Relaxed surfaces of Mn13Si2I24 (P-3)

Miller indices refer to the conventional cell with roughly a = 14.8 Å, c = 6.8 Å. A slab's termination, or an adsorbate's site, needn't be the most stable one. Unless it was free, the lattice is the bulk crystal's, which may come from another functional.

A (0001) slab (48 I, 26 Mn and 4 Si atoms, net moment 118 μB), relaxed in r2SCAN+rVV10+U:
78
Lattice="14.7836 0 0 -7.3918 12.803 0 0 0 24.5519" pbc="T T F"
I 5.675 2.625 7.112
I 9.673 3.603 7.112
I 6.827 6.575 7.112
I 12.506 0.674 7.162
I 1.723 1.636 7.162
I -1.098 4.672 7.192
I 2.825 5.629 7.199
I -3.93 7.542 7.199
I 3.895 9.516 7.192
I 7.947 10.493 7.162
I -2.797 11.418 7.192
I 1.105 12.435 7.199
Si 0 8.535 7.652
Mn 0 0 8.835
Mn 4.003 0.955 8.825
Mn 7.926 2.061 8.825
Mn 11.955 2.989 8.825
Mn 5.214 4.909 8.825
Mn 9.036 5.833 8.825
Mn 6.217 8.859 8.825
Mn 1.174 3.953 8.859
Mn -1.648 6.966 8.894
Mn 2.183 7.893 8.894
Mn -4.556 9.81 8.859
Mn -0.536 10.747 8.894
Mn 3.382 11.843 8.859
Si 7.392 4.268 10.108
I 6.278 0.368 10.504
I 10.195 1.374 10.502
I -0.553 2.308 10.52
I 3.484 3.287 10.502
I 11.326 5.253 10.504
I 4.572 7.182 10.504
I 8.497 8.142 10.502
I 5.669 11.169 10.52
I -5.116 12.128 10.52
I 0.564 6.231 10.599
I -2.277 9.199 10.599
I 1.713 10.176 10.599
I 12.508 0.675 14.032
I 1.723 1.633 14.032
I 5.679 2.627 13.953
I 9.669 3.604 13.953
I 2.82 5.621 14.048
I 6.828 6.572 13.953
I -3.934 7.55 14.048
I 7.945 10.495 14.032
I 1.114 12.435 14.048
I -1.105 4.661 14.05
I 3.908 9.516 14.05
I -2.803 11.429 14.05
Si 0 8.535 14.443
Mn 0 0 15.717
Mn 4.01 0.96 15.693
Mn 7.927 2.056 15.658
Mn 11.947 2.993 15.693
Mn 1.174 3.944 15.727
Mn 5.209 4.91 15.658
Mn 9.039 5.837 15.658
Mn -1.644 6.97 15.727
Mn 2.178 7.894 15.727
Mn 6.218 8.85 15.693
Mn -4.564 9.814 15.727
Mn -0.534 10.742 15.727
Mn 3.389 11.848 15.727
Si 7.392 4.268 16.9
I 6.287 0.368 17.353
I 10.189 1.385 17.36
I -0.555 2.31 17.39
I 3.497 3.287 17.36
I 11.321 5.261 17.353
I 0.564 6.228 17.44
I 4.567 7.174 17.353
I 8.49 8.131 17.36
I -2.281 9.2 17.44
I 1.716 10.178 17.44
I 5.669 11.167 17.39
I -5.114 12.129 17.39

A (10-11) slab (48 I, 26 Mn and 4 Si atoms, net moment 118 μB), relaxed in r2SCAN+rVV10+U:
78
Lattice="14.7836 0 0 -7.3918 14.5034 0 0 0 28.1476" pbc="T T F"
I 10.938 4.141 7.132
Si 7.098 2.859 8.015
I 3.45 2.247 8.065
I -0.519 1.488 8.438
Mn 8.697 4.677 8.477
I 6.758 6.533 8.611
I 10.192 0.536 8.945
Mn 5.149 4.3 9.004
I -1.147 14.022 9.448
Mn 1.148 3.614 9.528
Mn 11.921 2.875 9.563
I 2.841 5.808 9.583
I -5.147 13.17 9.84
Mn 7.9 1.766 10.198
I -1.154 5.003 10.238
I 5.668 12.298 10.26
Mn 3.982 0.852 10.623
I 1.718 11.373 10.737
Mn 14.734 0.046 10.991
I 9.561 4.048 11.011
I -2.298 10.479 11.202
Mn 3.401 13.672 11.441
I 5.668 3.122 11.48
I 8.493 9.57 11.733
I 1.735 2.207 11.882
Mn -0.544 12.625 12.001
I 12.485 1.426 12.137
I 4.559 8.736 12.222
Mn -4.587 11.836 12.396
I 8.496 0.416 12.698
I 0.563 7.895 12.674
Mn 6.216 10.998 12.853
I -2.818 14.037 13.143
I -3.44 7.065 13.19
Mn 2.188 10.156 13.338
I 7.924 13.232 13.55
Mn -1.648 9.346 13.798
Si 7.386 6.383 13.977
I 3.926 12.368 14.011
I 3.466 5.337 14.137
Si 0.005 11.322 14.17
Mn 9.04 8.359 14.349
I -0.532 4.473 14.598
Mn 5.203 7.549 14.81
I 10.21 3.668 15.005
I -3.952 10.64 14.957
Mn 1.176 6.707 15.295
I 6.287 2.785 15.45
I 6.828 9.81 15.474
Mn -2.805 5.869 15.751
I 2.832 8.969 15.925
I 2.298 1.775 16.011
Mn 7.936 5.08 16.147
I 13.049 0.994 16.266
I -1.101 8.135 16.415
I 9.116 0.08 16.668
Mn 3.991 4.032 16.707
I 9.69 7.226 16.945
I -2.169 13.657 17.136
Mn 0.05 3.155 17.157
I 5.674 6.332 17.411
Mn 10.801 2.35 17.525
Mn 6.884 1.435 17.95
I 1.724 5.407 17.888
I -6.238 12.701 17.91
I -2.244 4.534 18.308
Mn 2.862 0.326 18.585
I 4.551 11.897 18.564
Mn 6.244 14.091 18.62
I 8.539 3.683 18.7
Mn 2.243 13.405 19.143
I 4.592 2.666 19.203
I 0.634 11.172 19.537
I 0.519 1.714 19.71
Mn -1.305 13.028 19.67
Si 7.685 0.343 20.133
I 11.334 0.955 20.082
I -3.546 13.564 21.016

A (01-11) slab (48 I, 26 Mn and 4 Si atoms, net moment 118 μB), relaxed in r2SCAN+rVV10+U:
78
Lattice="14.7836 0 0 7.3918 14.5034 0 0 0 29.5114" pbc="T T F"
I 13.726 3.53 8.129
I 2.933 4.754 8.099
I 6.785 6.122 8.372
I 9.574 2.474 8.524
I 5.693 1.567 9.019
I 1.786 0.607 9.444
Mn 15.989 3.352 9.73
Mn 5.214 4.26 9.698
Mn 8.763 4.856 9.673
I 19.9 14.407 9.9
Mn 11.994 2.848 10.231
I 15.891 13.388 10.441
I 11.126 5.575 10.69
Mn 7.934 1.727 10.862
I 11.992 12.494 10.912
Mn 4.009 0.816 11.307
I 7.942 11.689 11.312
Si 7.194 4.126 11.433
Mn 14.761 0.043 11.683
I 3.457 3.674 11.796
I 18.683 10.817 11.808
I 14.294 2.941 12.054
Mn 18.207 13.673 12.14
I 10.258 1.985 12.531
Si 14.788 10.125 12.703
Mn 14.248 12.647 12.737
I 10.855 9.098 12.755
I 6.261 1 13.095
I 6.817 8.16 13.085
Mn 10.215 11.864 13.142
I 2.246 0.183 13.52
Mn 6.224 11 13.539
I 17.586 7.392 13.679
I 20.471 13.857 13.939
I 13.692 6.56 14.133
Mn 16.97 10.187 14.1
I 9.674 5.577 14.547
I 16.513 12.997 14.474
Mn 13.136 9.368 14.556
I 5.663 4.708 15.037
Mn 9.039 8.337 14.955
I 12.501 12.128 14.965
Mn 5.206 7.518 15.412
I 8.483 11.145 15.378
I 16.488 3.848 15.572
I 19.373 10.312 15.833
I 12.538 3.018 15.991
Mn 15.951 6.705 15.972
I 8.522 2.202 16.416
Mn 11.96 5.841 16.369
I 15.358 9.544 16.427
Mn 7.927 5.058 16.774
Si 7.388 7.58 16.808
I 11.32 8.607 16.756
I 4.526 1.217 16.98
Mn 3.969 4.032 17.372
I 0.489 0.26 17.458
I 18.276 6.888 17.703
I 18.718 14.031 17.716
Mn 14.806 3.159 17.828
Si 14.982 13.579 18.079
Mn 10.775 2.385 18.205
I 14.234 6.016 18.2
Mn 6.849 1.474 18.649
I 10.184 5.211 18.599
I 11.05 12.13 18.821
I 6.285 4.316 19.07
Mn 2.79 0.353 19.281
I 2.276 3.298 19.611
Mn 13.413 12.849 19.839
Mn 16.962 13.445 19.813
Mn 20.97 14.352 19.782
I 12.998 2.594 20.067
I 9.09 1.635 20.492
I 5.209 0.727 20.987
I 15.39 11.582 21.14
I 19.242 12.951 21.413
I 8.449 14.174 21.383

A (2-1-11) slab (72 I, 39 Mn and 6 Si atoms, net moment 177 μB), relaxed in r2SCAN+rVV10+U with the first 61 atoms held:
117
Lattice="16.2784 0 0 -3.8607 15.814 0 0 0 31.462" pbc="T T F"
I 9.885 0.375 11.848
Mn 10.044 3.355 11.825
I 1.156 6.795 12.15
Mn 1.368 9.687 12.199
I 1.518 12.555 12.373
I 8.558 13.126 12.613
Mn 12.644 0.217 12.656
I 12.804 3.124 12.687
I 3.719 3.641 12.956
Mn 3.925 6.553 13.025
I 4.086 9.471 13.147
I 11.184 9.976 13.305
Mn 11.345 12.893 13.426
I 11.551 15.805 13.496
I 6.327 0.508 13.764
Mn 6.487 3.415 13.796
I 6.712 6.321 13.839
I 13.752 6.892 14.079
Mn -2.376 9.759 14.253
I -2.165 12.651 14.302
Mn 9.086 0.278 14.627
I 9.246 3.258 14.604
Si 5.17 13.494 14.791
I 0.082 3.848 14.877
Mn 0.27 6.743 14.923
I 0.409 9.617 15.024
I 7.585 10.239 15.272
Mn 7.68 13.129 15.378
I 11.837 0.186 15.466
I 2.655 0.733 15.67
Mn 2.852 3.632 15.731
I 3.049 6.532 15.792
I 10.147 7.079 15.996
Mn 10.442 9.95 16.084
I 10.537 12.84 16.19
I 1.435 13.461 16.438
Mn 5.435 0.522 16.539
I 5.623 3.417 16.585
Si 12.953 9.585 16.671
Mn 12.897 6.987 16.835
I 12.737 4.007 16.858
I 4.009 10.427 17.16
Mn 4.22 13.32 17.209
I 8.231 0.373 17.383
I 15.272 0.944 17.623
Mn -0.782 3.85 17.666
I -0.622 6.757 17.698
I 6.571 7.274 17.966
Mn 6.778 10.185 18.036
I 6.939 13.103 18.157
I -2.242 13.608 18.315
Mn 1.779 0.712 18.437
I 1.986 3.624 18.506
I 9.179 4.141 18.775
Mn 9.339 7.048 18.806
I 9.564 9.953 18.849
I 0.326 10.524 19.089
I 4.548 0.47 19.312
Mn 0.476 13.392 19.263
Mn 11.939 3.91 19.637
I 12.098 6.89 19.614
I 14.974 3.343 7.174
I -2.91 15.544 7.92
Mn 1.004 2.488 8.258
I 3.717 2.579 8.298
I 8.71 6.572 8.314
I -0.264 12.643 8.687
I 10.945 3.091 9.018
Mn -0.145 15.606 8.97
I 2.574 15.303 9.238
I 5.084 12.063 9.497
Mn 10.886 5.798 9.625
Mn 2.38 12.481 9.721
I 13.575 0.253 9.849
Mn 13.755 3.239 9.831
I 13.536 6.119 9.901
Si 2.385 9.886 9.856
I 4.754 6.703 10.157
Mn 4.905 9.508 10.494
I 12.232 12.865 10.654
Mn 12.393 15.746 10.75
I 0.22 2.903 10.885
I 7.307 3.534 10.972
Mn 7.625 6.479 10.989
I 7.662 9.288 11.11
I -1.418 9.822 11.414
Mn -1.274 12.658 11.511
I -1.094 15.584 11.613
Si 10.033 5.952 11.932
Si 11.95 1.313 19.53
I 2.938 7.495 19.849
Mn 3.118 10.421 19.951
I 3.262 13.257 20.048
I 10.461 13.791 20.352
Mn 14.358 0.786 20.473
I 14.676 3.731 20.49
I 5.485 4.362 20.577
Mn 5.729 7.333 20.712
I 5.891 10.214 20.808
Mn -3.061 13.571 20.968
I 0.951 0.562 21.305
I 8.447 1.145 21.561
Mn 8.228 4.026 21.631
I 8.408 7.012 21.613
Si -0.541 13.193 21.606
Mn -0.536 10.598 21.741
Mn 11.097 1.467 21.837
I 13.038 11.016 21.965
I -0.73 7.776 22.224
I 11.038 4.174 22.444
Mn 1.989 7.473 22.492
I 2.108 10.436 22.775
I 13.273 0.693 23.148
I 1.988 4.686 23.164
Mn 4.7 4.777 23.204
I 4.754 7.535 23.542
I 7.009 3.922 24.288

A (11-21) slab (72 I, 39 Mn and 6 Si atoms, net moment 177 μB), relaxed in r2SCAN+rVV10+U with the first 75 atoms held:
117
Lattice="16.2784 0 0 -3.8607 15.814 0 0 0 32.9584" pbc="T T F"
I 2.267 1.793 11.784
Mn 4.82 9.487 11.837
I 11.417 1.358 11.939
I 7.093 11.26 12.15
Mn 13.71 3.129 12.252
Si 9.03 4.59 12.409
I 0.071 10.712 12.359
I -0.309 4.929 12.613
Mn 2.365 12.449 12.587
Mn 11.058 6.137 12.933
I 4.551 14.313 12.929
I -2.491 13.815 13.075
I 13.389 7.954 13.349
I 6.305 7.45 13.434
Mn -0.212 15.615 13.379
I 5.889 1.657 13.672
Mn 8.506 9.279 13.749
I 15.075 1.116 13.868
I 10.769 11.065 14.08
Mn 1.059 2.903 14.199
I 3.676 10.524 14.276
I 3.26 4.732 14.514
I 12.455 4.228 14.599
Mn 5.917 12.381 14.569
I 8.196 14.181 14.873
Mn 14.786 6.045 15.015
I 1.153 13.682 15.019
I 9.874 7.252 15.335
Mn 3.339 15.547 15.361
Si 0.535 7.592 15.539
I 9.495 1.47 15.589
Mn 12.134 9.053 15.696
I 2.472 0.921 15.798
I -1.851 10.824 16.009
Mn 4.746 2.695 16.112
I 7.298 10.389 16.164
I 6.926 4.554 16.363
Mn 9.565 12.182 16.479
I -0.213 3.995 16.595
Mn 1.967 5.854 16.847
I 11.832 13.974 16.794
I 4.704 13.539 16.949
I 4.241 7.628 17.16
Mn 6.997 15.31 17.262
Si 6.178 0.958 17.419
I 13.497 7.079 17.369
I 13.117 1.297 17.623
Mn -0.487 8.817 17.597
Mn 8.205 2.505 17.943
I 1.699 10.681 17.939
I 10.935 10.182 18.085
I 3.453 3.817 18.444
I 10.536 4.321 18.359
Mn 13.214 11.982 18.389
I -0.824 13.839 18.682
Mn 5.654 5.646 18.759
I 8.362 13.298 18.879
I 7.917 7.433 19.09
Mn 10.624 15.084 19.209
I 0.824 6.892 19.286
I 0.408 1.099 19.524
I 9.603 0.595 19.609
Mn 3.064 8.748 19.579
I 5.343 10.548 19.884
Mn 11.934 2.412 20.025
I -1.699 10.05 20.03
I 7.022 3.62 20.345
Mn 0.487 11.914 20.371
Si 13.961 3.959 20.55
I 2.782 13.652 20.599
Mn 9.282 5.42 20.706
I 12.037 13.103 20.808
I 11.575 7.191 21.019
Mn -1.967 14.876 21.122
I 4.446 6.757 21.174
I 9.59 14.286 7.431
I 10.864 1.807 8.121
I 0.237 11.256 8.381
I -2.585 14.737 9.021
Mn 11.397 13.174 9.122
I 7.906 4.5 9.211
Mn 12.723 0.311 9.493
I 6.144 8.288 9.572
I 14.956 1.994 9.827
I 12.66 10.955 10.003
Mn 1.673 9.968 10.242
Mn 10.14 3.398 10.387
I 12.372 5.107 10.534
Mn -1.264 12.552 10.529
Si 3.632 11.42 10.583
I 0.976 14.419 10.98
Mn 7.655 6.474 11.114
I 2.584 7.701 11.301
I 9.844 8.208 11.347
I 10.046 14.12 11.343
Mn 0.043 0.003 11.519
Mn 6.67 8.546 21.439
I 13.148 0.341 21.611
I 9.085 10.243 21.615
I 4.129 0.848 21.658
Mn 15.336 2.075 21.844
I 1.876 9.944 21.978
I 10.62 3.442 22.424
Mn 4.116 11.811 22.43
Si -0.78 12.943 22.375
Mn 12.852 5.151 22.572
Mn 1.179 14.395 22.716
I 6.471 13.408 22.955
I 8.035 6.556 23.132
I 0.569 0.261 23.387
Mn 10.268 8.238 23.466
I 15.085 4.049 23.747
Mn 7.733 11.189 23.837
I 5.437 9.626 23.937
I 2.616 13.107 24.577
I 12.127 6.742 24.837
I 9.541 10.077 25.528
